Relaxed structures: P-6m2 WC(10-11) on P-3m1 Ag2BaS2(0001)

6 cells of WC(10-11) on 4 of Ag2BaS2(0001), with [10-1-2] along [1-100]; the film is strained by −0.1% and −0.5% in the plane and +0.2% along its normal. The learned potential PET-MAD placed the film on the substrate, for up to three pairs of terminations. DFT then relaxed up to 6 Å on each side of the interface, with the rest of the substrate held and the rest of the film rigid, and the same atoms of each slab alone.

The interface (32 Ag, 16 Ba, 42 C, 32 S and 42 W atoms), relaxed in r2SCAN+rVV10:
164
Lattice="0 7.5389 0 -8.7052 0 0 0 0 53.76" pbc="T T F"
Ag -6.527 1.256 6.718
Ag -2.175 1.256 6.718
Ag -8.704 5.025 6.718
Ag -4.351 5.025 6.718
S -8.704 2.513 7.191
S -4.351 2.513 7.191
S -6.528 6.282 7.191
S -2.175 6.282 7.191
Ba -8.703 0 9.12
Ba -4.35 0 9.12
Ba -6.527 3.77 9.12
Ba -2.174 3.77 9.12
S -6.526 1.255 10.963
S -2.174 1.255 10.963
S -8.703 5.025 10.963
S -4.35 5.025 10.963
Ag -4.353 2.513 11.847
Ag 0 2.513 11.847
Ag -6.529 6.282 11.847
Ag -2.176 6.282 11.847
Ag -6.529 1.256 13.627
Ag -2.176 1.256 13.627
Ag -4.353 5.026 13.627
Ag 0 5.026 13.627
S -4.353 2.513 14.495
S 0 2.513 14.495
S -6.529 6.282 14.495
S -2.176 6.282 14.495
Ba -4.353 0 16.338
Ba 0 0 16.338
Ba -6.529 3.77 16.338
Ba -2.176 3.77 16.338
S -6.529 1.256 18.181
S -2.176 1.256 18.181
S -4.353 5.026 18.181
S 0 5.026 18.181
Ag -4.353 2.513 19.049
Ag 0 2.513 19.049
Ag -6.529 6.282 19.049
Ag -2.176 6.282 19.049
Ag -6.529 1.256 20.829
Ag -2.176 1.256 20.829
Ag -4.353 5.026 20.829
Ag 0 5.026 20.829
S -4.353 2.513 21.698
S 0 2.513 21.698
S -6.529 6.282 21.698
S -2.176 6.282 21.698
Ba -4.353 0 23.541
Ba 0 0 23.541
Ba -6.529 3.77 23.541
Ba -2.176 3.77 23.541
S -6.529 1.256 25.384
S -2.176 1.256 25.384
S -4.353 5.026 25.384
S 0 5.026 25.384
Ag -4.353 2.513 26.252
Ag 0 2.513 26.252
Ag -6.529 6.282 26.252
Ag -2.176 6.282 26.252
Ag -6.529 1.256 28.032
Ag -2.176 1.256 28.032
Ag -4.353 5.026 28.032
Ag 0 5.026 28.032
S -0.064 2.459 28.934
S -4.309 2.579 28.895
S -2.121 6.229 28.934
S -6.581 6.349 28.896
Ba -6.566 3.799 30.549
Ba -4.327 0.03 30.55
Ba -2.1 3.752 30.995
Ba -0.094 7.522 30.999
S -6.425 1.275 32.234
S -4.475 5.045 32.237
S -1.903 1.424 33.239
S -0.31 5.193 33.242
Ag -7.841 2.907 33.539
Ag -4.755 2.91 33.534
Ag -6.158 6.68 33.534
Ag -3.071 6.678 33.543
W -6.202 1.322 35.445
W -3.303 1.293 35.432
W -7.618 5.063 35.431
W -4.719 5.09 35.444
W -0.379 1.257 35.454
W -1.837 5.024 35.455
C -6.184 3.503 35.739
C -3.281 3.482 35.733
C -7.64 7.253 35.733
C -4.737 7.272 35.738
C -0.379 3.415 35.755
C -1.838 7.185 35.755
W -7.641 2.971 37.282
W -4.729 2.974 37.276
W -1.834 2.958 37.281
W -6.193 6.743 37.276
W -3.281 6.741 37.282
W -0.382 6.728 37.28
C -0.388 1.341 37.584
C -6.185 1.36 37.566
C -3.283 1.35 37.583
C -7.639 5.12 37.582
C -4.736 5.129 37.565
C -1.828 5.11 37.584
W -7.636 0.854 39.171
W -4.736 0.853 39.166
W -1.835 0.856 39.17
W -6.186 4.622 39.166
W -3.285 4.623 39.171
W -0.382 4.625 39.17
C -7.638 3.019 39.472
C -4.734 3.02 39.471
C -1.834 3.021 39.474
C -6.188 6.789 39.471
C -3.284 6.788 39.472
C -0.383 6.79 39.473
W -6.186 2.516 41.047
W -3.285 2.516 41.047
W -0.383 2.516 41.047
W -7.637 6.286 41.047
W -4.736 6.286 41.047
W -1.834 6.286 41.047
C -7.637 0.908 41.362
C -4.736 0.908 41.362
C -1.834 0.908 41.362
C -6.186 4.678 41.362
C -3.285 4.678 41.362
C -0.383 4.678 41.362
W -6.186 0.402 42.943
W -3.284 0.402 42.943
W -0.383 0.402 42.943
W -7.637 4.171 42.943
W -4.735 4.171 42.943
W -1.834 4.171 42.943
C -6.188 2.567 43.248
C -3.286 2.567 43.248
C -0.384 2.567 43.248
C -7.639 6.337 43.248
C -4.737 6.337 43.248
C -1.835 6.337 43.248
W -7.638 2.059 44.852
W -4.736 2.059 44.852
W -1.834 2.059 44.852
W -6.187 5.829 44.852
W -3.285 5.829 44.852
W -0.384 5.829 44.852
C -6.187 0.444 45.146
C -3.285 0.444 45.146
C -0.383 0.444 45.146
C -7.638 4.214 45.146
C -4.736 4.214 45.146
C -1.834 4.214 45.146
W -6.184 3.679 46.706
W -3.283 3.679 46.706
W -0.381 3.679 46.706
W -7.635 7.448 46.706
W -4.733 7.448 46.706
W -1.832 7.448 46.706
C -7.64 2.134 46.994
C -4.738 2.134 46.994
C -1.836 2.134 46.994
C -6.189 5.903 46.994
C -3.287 5.903 46.994
C -0.386 5.903 46.994

The strained slab of P-6m2 WC(10-11) alone (42 C and 42 W atoms), relaxed in r2SCAN+rVV10:
84
Lattice="0 7.5389 0 -8.7052 0 0 0 0 25.6" pbc="T T F"
W -6.193 1.298 7.031
W -3.291 1.298 7.031
W -0.389 1.298 7.031
W -7.644 5.067 7.031
W -4.742 5.067 7.031
W -1.84 5.067 7.031
C -6.193 3.466 7.278
C -3.291 3.466 7.277
C -0.389 3.466 7.277
C -7.644 7.236 7.277
C -4.742 7.236 7.277
C -1.84 7.236 7.277
W -7.644 2.973 8.853
W -4.742 2.973 8.853
W -1.84 2.973 8.853
W -6.193 6.742 8.853
W -3.291 6.742 8.853
W -0.389 6.742 8.853
C -6.193 1.358 9.13
C -3.291 1.358 9.13
C -0.389 1.358 9.129
C -7.644 5.128 9.13
C -4.742 5.128 9.13
C -1.84 5.127 9.13
W -7.644 0.857 10.731
W -4.742 0.857 10.731
W -1.84 0.857 10.731
W -6.193 4.626 10.731
W -3.291 4.626 10.731
W -0.389 4.626 10.731
C -7.644 3.022 11.038
C -4.742 3.022 11.038
C -1.84 3.022 11.038
C -6.193 6.791 11.038
C -3.291 6.791 11.038
C -0.389 6.791 11.038
W -6.193 2.515 12.612
W -3.291 2.515 12.612
W -0.389 2.515 12.612
W -7.644 6.285 12.612
W -4.742 6.285 12.612
W -1.84 6.285 12.612
C -7.644 0.908 12.927
C -4.742 0.908 12.927
C -1.84 0.908 12.927
C -6.193 4.677 12.927
C -3.291 4.677 12.927
C -0.389 4.677 12.927
W -6.193 0.401 14.508
W -3.291 0.401 14.508
W -0.389 0.401 14.508
W -7.644 4.17 14.508
W -4.742 4.17 14.508
W -1.84 4.17 14.508
C -6.194 2.567 14.813
C -3.292 2.567 14.813
C -0.391 2.567 14.813
C -7.645 6.336 14.813
C -4.743 6.336 14.813
C -1.841 6.336 14.813
W -7.644 2.058 16.417
W -4.743 2.058 16.417
W -1.841 2.058 16.417
W -6.193 5.828 16.417
W -3.292 5.828 16.417
W -0.39 5.828 16.417
C -6.193 0.443 16.711
C -3.292 0.443 16.711
C -0.39 0.443 16.711
C -7.644 4.213 16.711
C -4.742 4.213 16.711
C -1.841 4.213 16.711
W -6.191 3.678 18.271
W -3.289 3.678 18.271
W -0.387 3.678 18.271
W -7.642 7.447 18.271
W -4.74 7.447 18.271
W -1.838 7.447 18.271
C -7.646 2.133 18.559
C -4.745 2.133 18.559
C -1.843 2.133 18.559
C -6.195 5.902 18.559
C -3.294 5.902 18.559
C -0.392 5.902 18.559
